Relaxed structures: Nb(110) on Sr-ended SrZrO3(101) (orthorhombic perovskite structure)

The metal film is strained to fit the substrate, and the learned potential PET-MAD placed it. DFT then relaxed the substrate's upper half and the film's two nearest planes, with the rest of the film rigid.

The substrate's slab alone (24 O, 8 Sr and 8 Zr atoms), relaxed in r2SCAN+rVV10:
40
Lattice="0 -8.1875 0 8.2028 0 0 0 0 27.2651" pbc="T T F"
O 4.224 -6.146 5.5
O 2.16 -3.95 5.731
O 8.1 -2.052 5.691
O 2.164 -0.163 5.724
Zr 4.196 -8.124 5.964
Zr 4.192 -4.167 5.963
Zr 0.12 -4.082 5.985
Zr 0.126 -0.016 5.985
O 4.343 -2.051 6.148
O 0.217 -6.143 6.198
O 6.255 -8.082 6.282
O 6.255 -4.208 6.286
Sr 2.253 -2.051 7.576
Sr 6.393 -2.047 7.815
O 3.889 -7.863 7.914
O 3.889 -4.418 7.914
O 0.383 -3.769 7.916
O 0.383 -0.325 7.916
Sr 6.082 -6.141 8.014
Sr 2.035 -6.141 8.07
O 7.948 -6.14 9.675
O 3.722 -2.046 9.722
O 6.225 -3.711 9.774
O 6.225 -0.381 9.773
Zr 4.165 -8.186 10.015
Zr 0.083 -4.069 10.03
Zr 4.166 -4.094 10.015
Zr 0.083 -0.024 10.03
O 2.116 -7.763 10.214
O 4.606 -6.14 10.169
O 2.116 -4.515 10.215
O 0.362 -2.046 10.441
Sr 2.435 -2.048 11.838
Sr 6.214 -2.046 11.777
Sr 6.317 -6.14 11.894
O 8.085 -7.814 12.032
Sr 1.788 -6.14 11.982
O 8.084 -4.464 12.033
O 4.311 -3.724 12.006
O 4.311 -0.369 12.006

The strained film alone (36 Nb atoms), relaxed in r2SCAN+rVV10:
36
Lattice="0 -8.1875 0 8.2028 0 0 0 0 27.2651" pbc="T T F"
Nb 0.529 -7.336 14.274
Nb 3.263 -7.336 14.274
Nb 5.997 -7.336 14.274
Nb 2.352 -4.607 14.274
Nb 5.086 -4.607 14.274
Nb 7.82 -4.607 14.274
Nb 1.44 -1.877 14.274
Nb 4.175 -1.877 14.274
Nb 6.909 -1.877 14.274
Nb 1.44 -5.972 16.572
Nb 4.175 -5.972 16.572
Nb 6.909 -5.972 16.572
Nb 0.529 -3.243 16.572
Nb 3.263 -3.243 16.572
Nb 5.997 -3.243 16.572
Nb 2.352 -0.514 16.572
Nb 5.086 -0.514 16.572
Nb 7.82 -0.514 16.572
Nb 0.529 -7.339 18.951
Nb 3.264 -7.339 18.951
Nb 5.998 -7.339 18.951
Nb 2.352 -4.609 18.951
Nb 5.087 -4.609 18.951
Nb 7.821 -4.609 18.951
Nb 1.441 -1.88 18.951
Nb 4.175 -1.88 18.951
Nb 6.909 -1.88 18.951
Nb 1.441 -5.974 21.281
Nb 4.175 -5.974 21.281
Nb 6.909 -5.974 21.281
Nb 0.529 -3.245 21.281
Nb 3.264 -3.245 21.281
Nb 5.998 -3.245 21.281
Nb 2.352 -0.516 21.281
Nb 5.087 -0.516 21.281
Nb 7.821 -0.516 21.281
